Relaxed crystal structures

Pb3VO4(PO4) (R3m), relaxed in r2SCAN+rVV10:
{"group": "R3m", "cell": {"a": 5.553, "c": 20.235}, "sites": [["Pb", "3a", 0, 0, 0], ["Pb", "3a", 0, 0, 0.206], ["Pb", "3a", 0, 0, 0.4153], ["V", "3a", 0, 0, 0.6162], ["P", "3a", 0, 0, 0.8075], ["O", "3a", 0, 0, 0.5327], ["O", "3a", 0, 0, 0.8837], ["O", "9b", 0.1518, 0.8482, 0.7816], ["O", "9b", 0.1663, 0.8337, 0.3116]]}

Pb21IrV6O28(PO4)7 (R3), relaxed in r2SCAN+rVV10:
{"group": "R3", "cell": {"a": 14.836, "c": 20.406}, "sites": [["Pb", "3a", 0, 0, 0], ["Pb", "3a", 0, 0, 0.1971], ["Pb", "3a", 0, 0, 0.3924], ["Ir", "3a", 0, 0, 0.5997], ["P", "3a", 0, 0, 0.8113], ["O", "3a", 0, 0, 0.5147], ["O", "3a", 0, 0, 0.886], ["O", "9b", 0.032, 0.9215, 0.7856], ["O", "9b", 0.9702, 0.0896, 0.6488], ["Pb", "9b", 0.3053, 0.8829, -0.005], ["Pb", "9b", 0.3044, 0.869, 0.1929], ["Pb", "9b", 0.318, 0.8669, 0.4183], ["V", "9b", 0.2857, 0.8583, 0.6123], ["P", "9b", 0.2906, 0.8598, 0.8061], ["O", "9b", 0.2678, 0.8608, 0.5298], ["O", "9b", 0.3001, 0.8616, 0.8809], ["O", "9b", 0.3073, 0.7736, 0.7769], ["O", "9b", 0.3749, 0.9676, 0.7784], ["O", "9b", 0.1826, 0.8443, 0.7853], ["O", "9b", 0.2663, 0.9525, 0.6467], ["O", "9b", 0.2044, 0.7357, 0.6419], ["O", "9b", 0.4113, 0.8945, 0.6305], ["Pb", "9b", 0.6764, 0.1307, -0.0056], ["Pb", "9b", 0.7019, 0.1273, 0.2088], ["Pb", "9b", 0.7138, 0.1329, 0.4089], ["V", "9b", 0.7115, 0.1434, 0.6072], ["P", "9b", 0.7051, 0.1404, 0.8012], ["O", "9b", 0.6971, 0.1349, 0.5252], ["O", "9b", 0.7095, 0.1462, 0.8771], ["O", "9b", 0.7228, 0.0515, 0.7764], ["O", "9b", 0.7903, 0.2459, 0.7731], ["O", "9b", 0.5961, 0.1159, 0.7769], ["O", "9b", 0.6955, 0.2415, 0.637], ["O", "9b", 0.6256, 0.0244, 0.6394], ["O", "9b", 0.8332, 0.1664, 0.6313]]}

Pb21BiV6O28(PO4)7 (R3), relaxed in r2SCAN+rVV10:
{"group": "R3", "cell": {"a": 14.986, "c": 20.255}, "sites": [["Pb", "3a", 0, 0, 0], ["Pb", "3a", 0, 0, 0.1997], ["Pb", "3a", 0, 0, 0.4176], ["Bi", "3a", 0, 0, 0.628], ["P", "3a", 0, 0, 0.8087], ["O", "3a", 0, 0, 0.5305], ["O", "3a", 0, 0, 0.8842], ["O", "9b", 0.0391, 0.9283, 0.7824], ["O", "9b", 0.9486, 0.0949, 0.6529], ["Pb", "9b", 0.3163, 0.8726, 0.0017], ["Pb", "9b", 0.3026, 0.8648, 0.2055], ["Pb", "9b", 0.3166, 0.8728, 0.422], ["V", "9b", 0.2863, 0.8571, 0.6188], ["P", "9b", 0.2881, 0.8564, 0.8131], ["O", "9b", 0.2697, 0.8558, 0.5358], ["O", "9b", 0.2904, 0.8497, 0.8886], ["O", "9b", 0.307, 0.7736, 0.7809], ["O", "9b", 0.3775, 0.9637, 0.7894], ["O", "9b", 0.185, 0.847, 0.7904], ["O", "9b", 0.2875, 0.9641, 0.6504], ["O", "9b", 0.1874, 0.7452, 0.6489], ["O", "9b", 0.3997, 0.86, 0.637], ["Pb", "9b", 0.6799, 0.105, 0.0051], ["Pb", "9b", 0.6963, 0.133, 0.214], ["Pb", "9b", 0.7358, 0.1545, 0.4154], ["V", "9b", 0.7022, 0.1452, 0.6098], ["P", "9b", 0.7048, 0.1372, 0.8091], ["O", "9b", 0.6987, 0.1537, 0.5272], ["O", "9b", 0.7131, 0.1349, 0.8848], ["O", "9b", 0.7236, 0.0531, 0.7784], ["O", "9b", 0.7851, 0.2453, 0.7825], ["O", "9b", 0.595, 0.1128, 0.7884], ["O", "9b", 0.6832, 0.2354, 0.6463], ["O", "9b", 0.6171, 0.0226, 0.6377], ["O", "9b", 0.8226, 0.1698, 0.6358]]}

Pb21CoV6O28(PO4)7 (R3), relaxed in r2SCAN+rVV10:
{"group": "R3", "cell": {"a": 14.815, "c": 20.267}, "sites": [["Pb", "3a", 0, 0, 0], ["Pb", "3a", 0, 0, 0.1986], ["Pb", "3a", 0, 0, 0.4018], ["Co", "3a", 0, 0, 0.6086], ["P", "3a", 0, 0, 0.8084], ["O", "3a", 0, 0, 0.5276], ["O", "3a", 0, 0, 0.8838], ["O", "9b", 0.0311, 0.9208, 0.7822], ["O", "9b", 0.9711, 0.0888, 0.6394], ["Pb", "9b", 0.3048, 0.8807, -0.0029], ["Pb", "9b", 0.3033, 0.8629, 0.1977], ["Pb", "9b", 0.3183, 0.8685, 0.4184], ["V", "9b", 0.2869, 0.8577, 0.6129], ["P", "9b", 0.2911, 0.8598, 0.8071], ["O", "9b", 0.2706, 0.8557, 0.5296], ["O", "9b", 0.2985, 0.8598, 0.8825], ["O", "9b", 0.3087, 0.7737, 0.7778], ["O", "9b", 0.3752, 0.9678, 0.7797], ["O", "9b", 0.183, 0.8439, 0.7853], ["O", "9b", 0.2669, 0.9533, 0.645], ["O", "9b", 0.2037, 0.7362, 0.6437], ["O", "9b", 0.4116, 0.8926, 0.6331], ["Pb", "9b", 0.6777, 0.1293, -0.0059], ["Pb", "9b", 0.6999, 0.1275, 0.2089], ["Pb", "9b", 0.7151, 0.1366, 0.41], ["V", "9b", 0.7106, 0.1442, 0.6093], ["P", "9b", 0.7071, 0.1381, 0.8019], ["O", "9b", 0.6967, 0.1411, 0.5269], ["O", "9b", 0.714, 0.1381, 0.8781], ["O", "9b", 0.7238, 0.0501, 0.774], ["O", "9b", 0.7914, 0.2452, 0.7749], ["O", "9b", 0.5977, 0.116, 0.78], ["O", "9b", 0.693, 0.2395, 0.6427], ["O", "9b", 0.6263, 0.0226, 0.6395], ["O", "9b", 0.8332, 0.1667, 0.6321]]}

Pb21RhV6O28(PO4)7 (R3), relaxed in r2SCAN+rVV10:
{"group": "R3", "cell": {"a": 14.836, "c": 20.352}, "sites": [["Pb", "3a", 0, 0, 0], ["Pb", "3a", 0, 0, 0.1974], ["Pb", "3a", 0, 0, 0.3956], ["Rh", "3a", 0, 0, 0.6023], ["P", "3a", 0, 0, 0.8102], ["O", "3a", 0, 0, 0.5171], ["O", "3a", 0, 0, 0.8852], ["O", "9b", 0.0317, 0.9212, 0.7844], ["O", "9b", 0.9695, 0.0908, 0.6469], ["Pb", "9b", 0.3053, 0.8818, -0.0039], ["Pb", "9b", 0.3041, 0.8683, 0.1946], ["Pb", "9b", 0.3183, 0.8673, 0.4181], ["V", "9b", 0.2863, 0.8582, 0.6128], ["P", "9b", 0.2906, 0.8596, 0.8065], ["O", "9b", 0.2693, 0.8604, 0.5299], ["O", "9b", 0.2992, 0.8613, 0.8816], ["O", "9b", 0.3075, 0.7732, 0.7775], ["O", "9b", 0.3753, 0.9672, 0.7788], ["O", "9b", 0.1828, 0.8441, 0.7852], ["O", "9b", 0.2673, 0.9531, 0.6467], ["O", "9b", 0.2038, 0.7359, 0.6423], ["O", "9b", 0.4113, 0.8928, 0.6317], ["Pb", "9b", 0.6766, 0.1295, -0.0051], ["Pb", "9b", 0.7014, 0.1279, 0.2093], ["Pb", "9b", 0.7145, 0.1341, 0.4095], ["V", "9b", 0.711, 0.144, 0.608], ["P", "9b", 0.7057, 0.1397, 0.8019], ["O", "9b", 0.6977, 0.1383, 0.5259], ["O", "9b", 0.7112, 0.1438, 0.878], ["O", "9b", 0.723, 0.051, 0.776], ["O", "9b", 0.7906, 0.2457, 0.774], ["O", "9b", 0.5965, 0.1158, 0.7785], ["O", "9b", 0.6941, 0.2407, 0.6393], ["O", "9b", 0.6255, 0.0239, 0.6393], ["O", "9b", 0.8329, 0.167, 0.632]]}

Pb21V7O27(PO4)7Te (R3), relaxed in r2SCAN+rVV10:
{"group": "R3", "cell": {"a": 14.905, "c": 20.822}, "sites": [["Pb", "3a", 0, 0, 0], ["Pb", "3a", 0, 0, 0.1911], ["Pb", "3a", 0, 0, 0.3783], ["V", "3a", 0, 0, 0.651], ["P", "3a", 0, 0, 0.8178], ["Te", "3a", 0, 0, 0.5315], ["O", "3a", 0, 0, 0.8911], ["O", "9b", 0.0437, 0.9317, 0.7924], ["O", "9b", 0.9425, 0.0689, 0.67], ["Pb", "9b", 0.3107, 0.8966, -0.0128], ["Pb", "9b", 0.2995, 0.8586, 0.1911], ["Pb", "9b", 0.3099, 0.8656, 0.4214], ["V", "9b", 0.2794, 0.8509, 0.6102], ["P", "9b", 0.2905, 0.86, 0.8044], ["O", "9b", 0.2635, 0.8378, 0.5292], ["O", "9b", 0.2982, 0.8634, 0.878], ["O", "9b", 0.3083, 0.7736, 0.7772], ["O", "9b", 0.3781, 0.9649, 0.7763], ["O", "9b", 0.1851, 0.8469, 0.7832], ["O", "9b", 0.2565, 0.9481, 0.6359], ["O", "9b", 0.198, 0.7332, 0.6439], ["O", "9b", 0.4047, 0.8921, 0.6317], ["Pb", "9b", 0.6892, 0.1096, -0.0064], ["Pb", "9b", 0.7047, 0.1311, 0.2038], ["Pb", "9b", 0.7321, 0.1493, 0.4102], ["V", "9b", 0.7123, 0.1473, 0.6021], ["P", "9b", 0.7103, 0.1294, 0.7986], ["O", "9b", 0.6951, 0.1436, 0.5219], ["O", "9b", 0.7133, 0.1197, 0.8723], ["O", "9b", 0.729, 0.0443, 0.7679], ["O", "9b", 0.7942, 0.237, 0.7745], ["O", "9b", 0.6002, 0.1054, 0.7771], ["O", "9b", 0.7117, 0.2527, 0.6343], ["O", "9b", 0.6223, 0.0321, 0.6356], ["O", "9b", 0.8302, 0.1597, 0.6224]]}

Pb3VO4(PO4) (R3), no spin, relaxed in r2SCAN+rVV10:
{"group": "R3", "cell": {"a": 14.857, "c": 20.239}, "sites": [["Pb", "3a", 0, 0, 0], ["Pb", "3a", 0, 0, 0.2002], ["Pb", "3a", 0, 0, 0.4102], ["V", "3a", 0, 0, 0.6149], ["P", "3a", 0, 0, 0.8089], ["O", "3a", 0, 0, 0.5317], ["O", "3a", 0, 0, 0.8845], ["O", "9b", 0.032, 0.9217, 0.7829], ["O", "9b", 0.9648, 0.087, 0.643], ["Pb", "9b", 0.3093, 0.8783, -0.0004], ["Pb", "9b", 0.3032, 0.8646, 0.2013], ["Pb", "9b", 0.3187, 0.8693, 0.4197], ["V", "9b", 0.2873, 0.8583, 0.6155], ["P", "9b", 0.2904, 0.8588, 0.8094], ["O", "9b", 0.2716, 0.8579, 0.5322], ["O", "9b", 0.2959, 0.8567, 0.885], ["O", "9b", 0.3083, 0.7734, 0.7793], ["O", "9b", 0.3765, 0.9665, 0.7832], ["O", "9b", 0.1838, 0.8448, 0.7871], ["O", "9b", 0.2728, 0.9571, 0.6479], ["O", "9b", 0.1996, 0.7382, 0.6455], ["O", "9b", 0.4092, 0.8838, 0.6353], ["Pb", "9b", 0.6766, 0.1203, -0.0013], ["Pb", "9b", 0.6986, 0.1284, 0.2112], ["Pb", "9b", 0.7214, 0.1429, 0.4117], ["V", "9b", 0.7082, 0.1445, 0.6101], ["P", "9b", 0.7065, 0.1375, 0.8046], ["O", "9b", 0.6973, 0.1447, 0.5275], ["O", "9b", 0.7138, 0.1347, 0.8807], ["O", "9b", 0.724, 0.0514, 0.7747], ["O", "9b", 0.7894, 0.2459, 0.7785], ["O", "9b", 0.5971, 0.1157, 0.7834], ["O", "9b", 0.6905, 0.2382, 0.6444], ["O", "9b", 0.6241, 0.0223, 0.6399], ["O", "9b", 0.8304, 0.1677, 0.6342]]}

Pb21CoV7O32(PO4)6 (R3), relaxed in r2SCAN+rVV10:
{"group": "R3", "cell": {"a": 14.871, "c": 20.234}, "sites": [["Pb", "3a", 0, 0, 0.005], ["Pb", "3a", 0, 0, 0.1997], ["Pb", "3a", 0, 0, 0.4043], ["V", "3a", 0, 0, 0.6099], ["Co", "3a", 0, 0, 0.8045], ["O", "3a", 0, 0, 0.5269], ["O", "3a", 0, 0, 0.886], ["O", "9b", 0.0312, 0.9126, 0.774], ["O", "9b", 0.9655, 0.0875, 0.638], ["Pb", "9b", 0.3085, 0.8814, -0.0051], ["Pb", "9b", 0.3024, 0.863, 0.1971], ["Pb", "9b", 0.3213, 0.8708, 0.4156], ["V", "9b", 0.2882, 0.857, 0.6114], ["P", "9b", 0.2914, 0.8578, 0.8053], ["O", "9b", 0.272, 0.8505, 0.5278], ["O", "9b", 0.2982, 0.8555, 0.8809], ["O", "9b", 0.3104, 0.7731, 0.7753], ["O", "9b", 0.3763, 0.9659, 0.779], ["O", "9b", 0.1843, 0.8426, 0.7837], ["O", "9b", 0.2699, 0.9548, 0.6414], ["O", "9b", 0.2037, 0.7374, 0.6434], ["O", "9b", 0.412, 0.8909, 0.6321], ["Pb", "9b", 0.6757, 0.1216, -0.0046], ["Pb", "9b", 0.696, 0.1288, 0.2077], ["Pb", "9b", 0.7212, 0.1396, 0.4084], ["V", "9b", 0.708, 0.1435, 0.6064], ["P", "9b", 0.7076, 0.1383, 0.8009], ["O", "9b", 0.6974, 0.1439, 0.5239], ["O", "9b", 0.716, 0.1364, 0.877], ["O", "9b", 0.7245, 0.0517, 0.7712], ["O", "9b", 0.7898, 0.2462, 0.7742], ["O", "9b", 0.5977, 0.1155, 0.78], ["O", "9b", 0.6868, 0.235, 0.6406], ["O", "9b", 0.6258, 0.0205, 0.6357], ["O", "9b", 0.8308, 0.1683, 0.6304]]}
